Relaxed structures from a DFT study of Ti at the coincidence interface of Mo(110) with N-terminated WC-type TaN(0001)

They can include metastable forms and reference structures, such as a clean host or a free molecule. Learned potentials proposed many of the starting structures, and made any amorphous part.

A periodic cell (Mo88N56Ta42Ti), relaxed in r2SCAN with the first 43 atoms held:
187
Lattice="0 7.7175 0 -13.6428 0 0 0.6107 1.8029 22.695" pbc="T T T"
Ta -2.503 2.002 19.205
Ta -5.38 2.527 19.199
Ta -0.578 4.255 19.222
Ta -3.467 4.739 19.202
Ta -6.343 5.292 19.223
Ta -1.54 6.986 19.209
Ta -4.421 7.488 19.194
Ta -7.311 8.058 19.226
Ta 0.396 9.234 19.241
Ta -8.296 3.112 19.259
Ta -11.268 3.704 19.316
Ta -9.288 5.874 19.284
Ta -12.262 6.477 19.276
Ta -10.272 8.638 19.3
N -6.949 1.996 20.497
N -7.91 4.771 20.52
N -5.987 6.945 20.514
N -8.869 7.511 20.513
N -9.873 2.564 20.58
N -13.005 3.226 20.629
N -2.207 3.646 20.614
N -5.044 4.138 20.58
N -0.305 5.943 20.621
N -3.147 6.373 20.606
N -12.034 8.201 20.637
N -1.248 8.647 20.626
N -4.09 9.1 20.596
N -10.993 5.407 20.696
Mo -2.553 1.939 22.058
Mo -5.4 2.187 22.071
Mo -0.736 4.326 22.074
Mo -3.5 4.634 22.053
Mo -12.505 6.724 22.143
Mo -1.613 6.983 22.061
Mo -4.436 7.294 22.051
Mo 0.211 9.377 22.099
Mo -10.798 1.793 22.237
Mo -8.129 2.03 22.219
Mo -9.119 4.539 22.16
Mo -6.352 4.677 22.176
Mo -9.86 7.12 22.222
Mo -7.203 7.239 22.205
Mo -11.783 4.179 22.285
Mo -2.375 1.409 1.632
Mo -7.854 1.489 1.622
Mo -5.091 1.491 1.61
Mo -3.273 4.018 1.607
Mo -6.008 4.064 1.606
Mo -1.459 6.514 1.642
Mo -6.918 6.639 1.624
Mo -4.185 6.616 1.601
Mo -11.496 3.934 1.745
Mo -0.558 3.914 1.681
Mo -8.782 4.033 1.654
Mo -12.417 6.476 1.737
Mo -9.678 6.585 1.735
Mo -13.321 1.322 1.757
Mo -10.591 1.401 1.761
Mo -9.652 2.707 3.932
Mo -1.492 2.744 3.909
Mo -6.931 2.764 3.874
Mo -4.205 2.765 3.865
Mo -13.314 5.286 3.94
Mo -10.567 5.275 3.947
Mo -7.831 5.313 3.892
Mo -5.109 5.345 3.864
Mo -2.396 5.322 3.889
Mo -8.743 7.868 3.92
Mo -6.019 7.919 3.863
Mo -3.299 7.901 3.876
Mo -0.585 7.871 3.936
Mo -12.408 2.708 3.968
Mo -11.485 7.846 3.966
Mo -7.828 1.427 6.115
Mo -5.12 1.464 6.076
Mo -2.395 1.474 6.128
Mo -8.742 3.996 6.132
Mo -6.022 4.023 6.078
Mo -3.293 4.05 6.107
Mo -9.66 6.566 6.135
Mo -6.928 6.583 6.09
Mo -4.205 6.615 6.096
Mo -1.485 6.62 6.136
Mo -10.574 1.424 6.153
Mo -13.314 1.457 6.169
Mo -11.488 4.002 6.16
Mo -0.587 4.042 6.166
Mo -12.408 6.588 6.17
Mo -4.199 2.828 8.29
Mo -7.869 5.22 8.326
Mo -5.12 5.365 8.303
Mo -8.761 7.78 8.329
Mo -3.286 8.008 8.326
Mo -9.651 2.627 8.352
Mo -12.364 2.704 8.414
Mo -6.943 2.665 8.351
Mo -1.468 2.841 8.403
Mo -10.555 5.213 8.368
Mo -13.273 5.319 8.415
Mo -2.396 5.442 8.394
Mo -11.451 7.809 8.396
Mo -6.021 7.862 8.35
Mo -0.555 7.94 8.42
Mo -10.266 1.029 10.644
Mo -13.155 1.428 10.634
Mo -2.413 1.809 10.606
Mo -5.369 2.505 10.628
Mo -11.233 3.75 10.642
Mo -0.483 4.112 10.627
Mo -3.413 4.444 10.598
Mo -6.35 5.287 10.632
Mo -9.305 5.999 10.648
Mo -12.207 6.454 10.641
Mo -1.436 6.803 10.601
Mo -7.366 8.174 10.643
Mo -8.342 3.254 10.653
Ti -4.404 7.323 10.681
N -4.108 1.367 12.012
N -2.117 3.58 12.043
N -5.092 4.173 12.029
N -3.117 6.345 12.024
N -6.068 6.969 12.035
N -1.148 8.56 12.046
N -7.073 2.059 12.059
N -9.956 2.633 12.072
N -12.848 3.107 12.067
N -8.044 4.837 12.08
N -10.919 5.374 12.07
N -0.179 5.826 12.06
N -8.996 7.594 12.074
N -11.88 8.103 12.069
Ta -2.484 1.962 13.44
Ta -5.41 2.539 13.446
Ta -3.455 4.724 13.433
Ta -1.506 6.929 13.444
Ta -4.434 7.484 13.438
Ta -13.197 1.451 13.47
Ta -8.339 3.143 13.48
Ta -11.252 3.687 13.485
Ta -0.526 4.189 13.462
Ta -6.392 5.321 13.455
Ta -9.312 5.904 13.486
Ta -12.224 6.429 13.478
Ta -7.362 8.087 13.464
Ta -10.281 8.657 13.485
N -4.106 1.438 14.882
N -7.035 2.014 14.907
N -9.959 2.581 14.937
N -12.871 3.114 14.922
N -2.154 3.64 14.885
N -5.083 4.198 14.884
N -8.012 4.78 14.922
N -10.931 5.333 14.938
N -0.203 5.86 14.907
N -3.127 6.391 14.88
N -6.063 6.963 14.898
N -8.986 7.541 14.93
N -11.9 8.084 14.929
N -1.179 8.607 14.893
Ta -2.483 1.996 16.323
Ta -5.407 2.546 16.325
Ta -0.534 4.215 16.345
Ta -3.457 4.747 16.319
Ta -6.383 5.307 16.339
Ta -1.508 6.963 16.331
Ta -4.431 7.503 16.317
Ta -7.359 8.07 16.349
Ta 0.44 1.466 16.359
Ta -8.334 3.116 16.368
Ta -11.257 3.678 16.392
Ta -9.31 5.878 16.382
Ta -12.23 6.432 16.376
Ta -10.284 8.638 16.387
N -4.1 1.436 17.747
N -3.131 6.401 17.75
N -7.023 2.002 17.767
N -9.96 2.573 17.828
N -12.885 3.141 17.807
N -2.164 3.656 17.76
N -5.072 4.193 17.755
N -8.002 4.766 17.789
N -10.941 5.335 17.839
N -0.217 5.888 17.787
N -6.044 6.952 17.756
N -8.983 7.525 17.804
N -11.914 8.1 17.819
N -1.191 8.631 17.771

A periodic cell (Mo88N56Ta42Ti), relaxed in r2SCAN with the first 43 atoms held:
187
Lattice="0 7.7175 0 -13.6428 0 0 0.6107 1.8029 22.695" pbc="T T T"
Ta -2.503 2.002 19.205
Ta -5.38 2.527 19.199
Ta -0.578 4.255 19.222
Ta -3.467 4.739 19.202
Ta -6.343 5.292 19.223
Ta -1.54 6.986 19.209
Ta -4.421 7.488 19.194
Ta -7.311 8.058 19.226
Ta 0.396 9.234 19.241
Ta -8.296 3.112 19.259
Ta -11.268 3.704 19.316
Ta -9.288 5.874 19.284
Ta -12.262 6.477 19.276
Ta -10.272 8.638 19.3
N -6.949 1.996 20.497
N -7.91 4.771 20.52
N -5.987 6.945 20.514
N -8.869 7.511 20.513
N -9.873 2.564 20.58
N -13.005 3.226 20.629
N -2.207 3.646 20.614
N -5.044 4.138 20.58
N -0.305 5.943 20.621
N -3.147 6.373 20.606
N -12.034 8.201 20.637
N -1.248 8.647 20.626
N -4.09 9.1 20.596
N -10.993 5.407 20.696
Mo -2.553 1.939 22.058
Mo -5.4 2.187 22.071
Mo -0.736 4.326 22.074
Mo -3.5 4.634 22.053
Mo -12.505 6.724 22.143
Mo -1.613 6.983 22.061
Mo -4.436 7.294 22.051
Mo 0.211 9.377 22.099
Mo -10.798 1.793 22.237
Mo -8.129 2.03 22.219
Mo -9.119 4.539 22.16
Mo -6.352 4.677 22.176
Mo -9.86 7.12 22.222
Mo -7.203 7.239 22.205
Mo -11.783 4.179 22.285
Mo -2.373 1.403 1.628
Mo -7.853 1.483 1.622
Mo -5.09 1.482 1.612
Mo -3.272 4.009 1.61
Mo -6.008 4.059 1.604
Mo -1.457 6.507 1.641
Mo -6.916 6.633 1.625
Mo -4.183 6.61 1.602
Mo -11.495 3.927 1.747
Mo -0.556 3.907 1.68
Mo -8.78 4.027 1.655
Mo -12.414 6.468 1.733
Mo -9.679 6.578 1.735
Mo -13.321 1.314 1.758
Mo -10.588 1.393 1.76
Mo -9.652 2.692 3.934
Mo -6.926 2.747 3.878
Mo -1.492 2.727 3.912
Mo -4.204 2.752 3.86
Mo -13.316 5.272 3.945
Mo -10.564 5.262 3.946
Mo -7.832 5.297 3.89
Mo -5.106 5.328 3.864
Mo -2.393 5.305 3.889
Mo -8.74 7.853 3.921
Mo -6.021 7.902 3.863
Mo -3.295 7.883 3.881
Mo -0.581 7.858 3.927
Mo -12.404 2.695 3.964
Mo -11.484 7.832 3.967
Mo -7.828 1.406 6.118
Mo -5.113 1.439 6.087
Mo -2.388 1.456 6.117
Mo -8.744 3.974 6.13
Mo -6.023 3.996 6.073
Mo -3.292 4.027 6.104
Mo -9.656 6.544 6.138
Mo -6.922 6.558 6.091
Mo -4.208 6.595 6.088
Mo -13.317 1.436 6.172
Mo -10.573 1.403 6.151
Mo -11.492 3.985 6.163
Mo -0.577 4.021 6.155
Mo -12.401 6.568 6.166
Mo -1.489 6.594 6.154
Mo -9.655 2.606 8.346
Mo -4.199 2.809 8.304
Mo -7.854 5.187 8.326
Mo -5.102 5.301 8.312
Mo -8.751 7.748 8.333
Mo -6.041 7.801 8.337
Mo -3.295 7.987 8.337
Mo -6.956 2.634 8.351
Mo -12.353 2.685 8.412
Mo -1.471 2.824 8.405
Mo -10.547 5.193 8.376
Mo -13.277 5.305 8.421
Mo -2.378 5.414 8.366
Mo -11.449 7.791 8.398
Mo -0.546 7.925 8.411
Mo -10.27 1.034 10.641
Mo -13.168 1.423 10.635
Mo -2.435 1.726 10.585
Mo -5.364 2.459 10.624
Mo -11.244 3.75 10.642
Mo -0.475 4.114 10.611
Mo -6.377 5.395 10.631
Mo -9.306 6.008 10.643
Mo -12.198 6.453 10.638
Mo -1.45 6.816 10.613
Mo -4.404 7.382 10.635
Mo -8.337 3.237 10.651
Ti -3.437 4.559 10.67
Mo -7.359 8.198 10.655
N -4.102 1.388 12.013
N -2.145 3.605 12.031
N -5.089 4.186 12.015
N -3.125 6.326 12.021
N -7.078 2.073 12.073
N -9.959 2.637 12.07
N -12.855 3.106 12.064
N -8.035 4.839 12.07
N -10.918 5.376 12.069
N -0.182 5.835 12.055
N -6.101 7.004 12.052
N -8.997 7.607 12.07
N -11.884 8.104 12.067
N -1.149 8.565 12.052
Ta -2.481 1.975 13.433
Ta -5.418 2.556 13.445
Ta -3.462 4.726 13.438
Ta -1.509 6.938 13.448
Ta -4.436 7.493 13.444
Ta -13.199 1.455 13.469
Ta -8.344 3.151 13.48
Ta -11.256 3.691 13.483
Ta -0.535 4.193 13.453
Ta -6.392 5.324 13.455
Ta -9.313 5.909 13.482
Ta -12.228 6.433 13.476
Ta -7.37 8.103 13.472
Ta -10.285 8.662 13.484
N -4.109 1.443 14.878
N -7.039 2.022 14.91
N -9.963 2.586 14.937
N -12.874 3.118 14.918
N -2.154 3.643 14.885
N -5.09 4.204 14.889
N -8.014 4.787 14.922
N -10.933 5.337 14.935
N -0.206 5.864 14.905
N -3.131 6.402 14.883
N -6.063 6.971 14.897
N -8.99 7.546 14.931
N -11.903 8.087 14.929
N -1.182 8.613 14.892
Ta -2.484 1.999 16.321
Ta -5.409 2.55 16.325
Ta -0.536 4.218 16.343
Ta -3.459 4.752 16.319
Ta -6.385 5.312 16.339
Ta -1.51 6.967 16.331
Ta -4.433 7.508 16.319
Ta 0.438 1.469 16.358
Ta -8.337 3.121 16.369
Ta -11.259 3.681 16.39
Ta -9.312 5.881 16.381
Ta -12.232 6.435 16.375
Ta -7.361 8.075 16.351
Ta -10.286 8.641 16.387
N -4.1 1.439 17.747
N -7.024 2.005 17.768
N -9.962 2.575 17.828
N -12.886 3.143 17.806
N -2.164 3.658 17.76
N -5.074 4.196 17.755
N -8.003 4.769 17.789
N -10.942 5.337 17.838
N -0.218 5.889 17.787
N -3.132 6.403 17.75
N -6.045 6.954 17.757
N -8.985 7.527 17.804
N -11.915 8.102 17.819
N -1.192 8.633 17.771

A periodic cell (Mo88N56Ta42Ti), relaxed in r2SCAN with the first 43 atoms held:
187
Lattice="0 7.7175 0 -13.6428 0 0 0.6107 1.8029 22.695" pbc="T T T"
Ta -2.503 2.002 19.205
Ta -5.38 2.527 19.199
Ta -0.578 4.255 19.222
Ta -3.467 4.739 19.202
Ta -6.343 5.292 19.223
Ta -1.54 6.986 19.209
Ta -4.421 7.488 19.194
Ta -7.311 8.058 19.226
Ta 0.396 9.234 19.241
Ta -8.296 3.112 19.259
Ta -11.268 3.704 19.316
Ta -9.288 5.874 19.284
Ta -12.262 6.477 19.276
Ta -10.272 8.638 19.3
N -6.949 1.996 20.497
N -7.91 4.771 20.52
N -5.987 6.945 20.514
N -8.869 7.511 20.513
N -9.873 2.564 20.58
N -13.005 3.226 20.629
N -2.207 3.646 20.614
N -5.044 4.138 20.58
N -0.305 5.943 20.621
N -3.147 6.373 20.606
N -12.034 8.201 20.637
N -1.248 8.647 20.626
N -4.09 9.1 20.596
N -10.993 5.407 20.696
Mo -2.553 1.939 22.058
Mo -5.4 2.187 22.071
Mo -0.736 4.326 22.074
Mo -3.5 4.634 22.053
Mo -12.505 6.724 22.143
Mo -1.613 6.983 22.061
Mo -4.436 7.294 22.051
Mo 0.211 9.377 22.099
Mo -10.798 1.793 22.237
Mo -8.129 2.03 22.219
Mo -9.119 4.539 22.16
Mo -6.352 4.677 22.176
Mo -9.86 7.12 22.222
Mo -7.203 7.239 22.205
Mo -11.783 4.179 22.285
Mo -2.371 1.394 1.631
Mo -7.851 1.479 1.623
Mo -5.09 1.478 1.609
Mo -3.269 4.004 1.609
Mo -6.005 4.054 1.606
Mo -1.455 6.501 1.639
Mo -6.916 6.628 1.624
Mo -4.181 6.603 1.603
Mo -11.492 3.922 1.743
Mo -0.555 3.902 1.68
Mo -8.781 4.022 1.655
Mo -12.415 6.463 1.736
Mo -9.677 6.573 1.734
Mo -13.318 1.309 1.757
Mo -10.588 1.387 1.762
Mo -9.649 2.683 3.933
Mo -6.927 2.735 3.874
Mo -4.2 2.738 3.858
Mo -1.488 2.715 3.914
Mo -13.31 5.263 3.937
Mo -10.563 5.251 3.947
Mo -7.83 5.286 3.89
Mo -5.108 5.314 3.861
Mo -2.39 5.292 3.893
Mo -8.739 7.84 3.923
Mo -0.579 7.843 3.93
Mo -6.015 7.889 3.867
Mo -3.293 7.872 3.873
Mo -12.406 2.684 3.97
Mo -11.481 7.823 3.967
Mo -7.827 1.388 6.119
Mo -5.112 1.414 6.073
Mo -2.383 1.436 6.109
Mo -8.741 3.956 6.131
Mo -6.018 3.975 6.067
Mo -3.293 4.01 6.1
Mo -9.654 6.528 6.138
Mo -6.92 6.54 6.094
Mo -4.202 6.572 6.1
Mo -1.48 6.581 6.138
Mo -13.306 1.421 6.167
Mo -10.574 1.388 6.156
Mo -11.485 3.969 6.162
Mo -0.581 4 6.176
Mo -12.403 6.55 6.171
Mo -6.94 2.601 8.342
Mo -4.181 2.746 8.286
Mo -7.848 5.158 8.322
Mo -5.128 5.242 8.307
Mo -8.753 7.728 8.33
Mo -6.047 7.778 8.348
Mo -3.29 7.955 8.335
Mo -9.645 2.588 8.353
Mo -12.355 2.67 8.419
Mo -1.463 2.806 8.393
Mo -10.54 5.174 8.38
Mo -13.267 5.293 8.416
Mo -2.388 5.401 8.382
Mo -11.437 7.774 8.4
Mo -0.551 7.914 8.413
Mo -10.279 1.038 10.641
Mo -13.158 1.429 10.62
Mo -5.384 2.597 10.624
Mo -8.341 3.255 10.645
Mo -11.236 3.754 10.639
Mo -0.486 4.121 10.621
Mo -3.439 4.588 10.633
Mo -6.374 5.414 10.648
Mo -9.31 6.021 10.64
Mo -12.209 6.447 10.641
Mo -1.46 6.758 10.595
Mo -4.386 7.344 10.62
Ti -2.47 1.822 10.663
Mo -7.358 8.189 10.651
N -4.107 1.412 12.003
N -2.146 3.588 12.036
N -5.123 4.227 12.041
N -3.113 6.345 12.019
N -1.175 8.587 12.038
N -7.071 2.079 12.063
N -9.957 2.644 12.068
N -12.857 3.116 12.061
N -8.037 4.857 12.068
N -10.92 5.381 12.068
N -0.18 5.84 12.062
N -6.104 7.021 12.061
N -8.999 7.614 12.07
N -11.889 8.105 12.067
Ta -2.49 1.978 13.439
Ta -5.419 2.562 13.447
Ta -3.462 4.738 13.444
Ta -1.506 6.952 13.442
Ta -4.443 7.512 13.439
Ta -13.208 1.458 13.462
Ta -8.344 3.16 13.477
Ta -11.259 3.697 13.482
Ta -0.537 4.202 13.458
Ta -6.399 5.343 13.464
Ta -9.317 5.918 13.482
Ta -12.229 6.438 13.477
Ta -7.374 8.113 13.471
Ta -10.289 8.669 13.482
N -4.115 1.449 14.883
N -7.041 2.031 14.91
N -9.964 2.592 14.935
N -12.876 3.123 14.917
N -2.158 3.655 14.889
N -5.089 4.214 14.89
N -8.018 4.793 14.923
N -10.935 5.342 14.935
N -0.208 5.87 14.905
N -3.134 6.408 14.879
N -6.065 6.981 14.9
N -8.993 7.553 14.93
N -11.906 8.093 14.926
N -1.181 8.617 14.893
Ta -2.486 2.004 16.322
Ta -5.411 2.556 16.326
Ta -0.537 4.223 16.344
Ta -3.46 4.757 16.322
Ta -6.387 5.318 16.342
Ta -1.512 6.971 16.33
Ta -4.435 7.513 16.319
Ta 0.437 1.473 16.357
Ta -8.338 3.126 16.368
Ta -11.26 3.685 16.39
Ta -9.314 5.885 16.381
Ta -12.233 6.439 16.375
Ta -7.363 8.08 16.352
Ta -10.288 8.645 16.386
N -4.101 1.441 17.747
N -7.025 2.008 17.768
N -9.962 2.577 17.828
N -12.887 3.145 17.806
N -2.165 3.66 17.761
N -5.075 4.198 17.756
N -8.005 4.771 17.79
N -10.942 5.339 17.838
N -0.219 5.892 17.787
N -3.132 6.406 17.751
N -6.045 6.958 17.757
N -8.986 7.529 17.804
N -11.916 8.104 17.818
N -1.192 8.635 17.771

A periodic cell (Mo88N56Ta42Ti), relaxed in r2SCAN with the first 43 atoms held:
187
Lattice="0 7.7175 0 -13.6428 0 0 0.6107 1.8029 22.695" pbc="T T T"
Ta -2.503 2.002 19.205
Ta -5.38 2.527 19.199
Ta -0.578 4.255 19.222
Ta -3.467 4.739 19.202
Ta -6.343 5.292 19.223
Ta -1.54 6.986 19.209
Ta -4.421 7.488 19.194
Ta -7.311 8.058 19.226
Ta 0.396 9.234 19.241
Ta -8.296 3.112 19.259
Ta -11.268 3.704 19.316
Ta -9.288 5.874 19.284
Ta -12.262 6.477 19.276
Ta -10.272 8.638 19.3
N -6.949 1.996 20.497
N -7.91 4.771 20.52
N -5.987 6.945 20.514
N -8.869 7.511 20.513
N -9.873 2.564 20.58
N -13.005 3.226 20.629
N -2.207 3.646 20.614
N -5.044 4.138 20.58
N -0.305 5.943 20.621
N -3.147 6.373 20.606
N -12.034 8.201 20.637
N -1.248 8.647 20.626
N -4.09 9.1 20.596
N -10.993 5.407 20.696
Mo -2.553 1.939 22.058
Mo -5.4 2.187 22.071
Mo -0.736 4.326 22.074
Mo -3.5 4.634 22.053
Mo -12.505 6.724 22.143
Mo -1.613 6.983 22.061
Mo -4.436 7.294 22.051
Mo 0.211 9.377 22.099
Mo -10.798 1.793 22.237
Mo -8.129 2.03 22.219
Mo -9.119 4.539 22.16
Mo -6.352 4.677 22.176
Mo -9.86 7.12 22.222
Mo -7.203 7.239 22.205
Mo -11.783 4.179 22.285
Mo -2.379 1.417 1.633
Mo -7.857 1.496 1.622
Mo -5.096 1.497 1.608
Mo -3.276 4.024 1.611
Mo -6.011 4.073 1.605
Mo -1.464 6.523 1.643
Mo -6.921 6.645 1.625
Mo -4.188 6.626 1.6
Mo -11.501 3.942 1.746
Mo -0.561 3.923 1.679
Mo -8.786 4.039 1.653
Mo -12.421 6.483 1.736
Mo -9.683 6.592 1.733
Mo -13.327 1.33 1.759
Mo -10.593 1.408 1.759
Mo -9.66 2.723 3.929
Mo -6.934 2.78 3.873
Mo -4.213 2.786 3.861
Mo -1.501 2.758 3.918
Mo -13.323 5.3 3.944
Mo -10.571 5.289 3.944
Mo -7.84 5.332 3.887
Mo -2.402 5.339 3.888
Mo -5.114 5.359 3.867
Mo -8.747 7.885 3.919
Mo -6.026 7.937 3.864
Mo -3.306 7.92 3.877
Mo -0.589 7.884 3.933
Mo -12.416 2.722 3.965
Mo -11.492 7.86 3.966
Mo -10.585 1.447 6.145
Mo -7.842 1.456 6.108
Mo -5.123 1.489 6.089
Mo -2.401 1.504 6.117
Mo -8.746 4.018 6.131
Mo -6.038 4.052 6.07
Mo -3.307 4.073 6.115
Mo -9.664 6.59 6.135
Mo -6.934 6.612 6.089
Mo -4.211 6.645 6.098
Mo -1.501 6.646 6.149
Mo -13.328 1.478 6.171
Mo -11.497 4.025 6.159
Mo -0.592 4.065 6.162
Mo -12.411 6.605 6.165
Mo -9.671 2.665 8.34
Mo -4.201 2.878 8.291
Mo -7.864 5.263 8.339
Mo -5.118 5.387 8.284
Mo -8.784 7.82 8.322
Mo -6.051 7.923 8.326
Mo -12.37 2.723 8.41
Mo -6.937 2.726 8.367
Mo -1.48 2.859 8.412
Mo -10.56 5.238 8.37
Mo -13.289 5.342 8.418
Mo -2.394 5.469 8.389
Mo -11.466 7.832 8.385
Mo -0.557 7.959 8.413
Mo -3.317 8.055 8.369
Mo -10.264 1.018 10.645
Mo -13.164 1.431 10.636
Mo -2.4 1.785 10.597
Mo -8.344 3.213 10.644
Mo -11.227 3.747 10.643
Mo -0.472 4.116 10.626
Mo -3.368 4.554 10.608
Mo -6.341 5.317 10.622
Mo -9.31 6.003 10.647
Mo -12.194 6.454 10.639
Mo -1.444 6.801 10.622
Mo -4.375 7.225 10.621
Mo -7.328 8.079 10.643
Ti -5.373 2.391 10.69
N -4.092 1.365 12.017
N -7.039 2.021 12.05
N -2.114 3.566 12.034
N -5.087 4.131 12.015
N -3.084 6.31 12.035
N -6.071 6.946 12.047
N -9.954 2.616 12.074
N -12.843 3.103 12.067
N -8.035 4.815 12.063
N -10.915 5.365 12.071
N -0.169 5.824 12.063
N -9.002 7.584 12.08
N -11.879 8.098 12.068
N -1.144 8.547 12.053
Ta -2.477 1.947 13.437
Ta -5.404 2.521 13.443
Ta -3.457 4.701 13.437
Ta -4.425 7.472 13.439
Ta -13.19 1.444 13.471
Ta -8.33 3.123 13.472
Ta -11.247 3.678 13.485
Ta -0.522 4.181 13.461
Ta -6.381 5.296 13.452
Ta -9.305 5.89 13.483
Ta -12.218 6.422 13.479
Ta -1.493 6.921 13.455
Ta -7.36 8.077 13.465
Ta -10.277 8.647 13.487
N -4.098 1.421 14.88
N -7.034 2.001 14.909
N -9.954 2.573 14.936
N -12.867 3.108 14.922
N -2.15 3.63 14.885
N -5.078 4.188 14.885
N -8.006 4.767 14.917
N -10.926 5.326 14.937
N -0.197 5.852 14.911
N -3.125 6.382 14.88
N -6.055 6.95 14.893
N -8.982 7.531 14.929
N -11.896 8.077 14.931
N -1.173 8.6 14.896
Ta -2.48 1.989 16.323
Ta -5.404 2.538 16.323
Ta -0.531 4.21 16.346
Ta -3.454 4.74 16.32
Ta -6.38 5.299 16.337
Ta -1.505 6.957 16.333
Ta -4.428 7.495 16.318
Ta -7.356 8.062 16.349
Ta -13.2 1.461 16.36
Ta -8.331 3.109 16.366
Ta -11.253 3.672 16.391
Ta -9.306 5.87 16.38
Ta -12.226 6.427 16.377
Ta -10.28 8.632 16.387
N -4.099 1.432 17.747
N -7.021 1.998 17.766
N -9.958 2.569 17.827
N -12.883 3.139 17.807
N -2.162 3.653 17.761
N -5.072 4.189 17.754
N -8 4.762 17.788
N -10.938 5.332 17.838
N -0.215 5.885 17.788
N -3.13 6.397 17.75
N -6.042 6.948 17.755
N -8.981 7.521 17.803
N -11.912 8.098 17.819
N -1.189 8.628 17.772
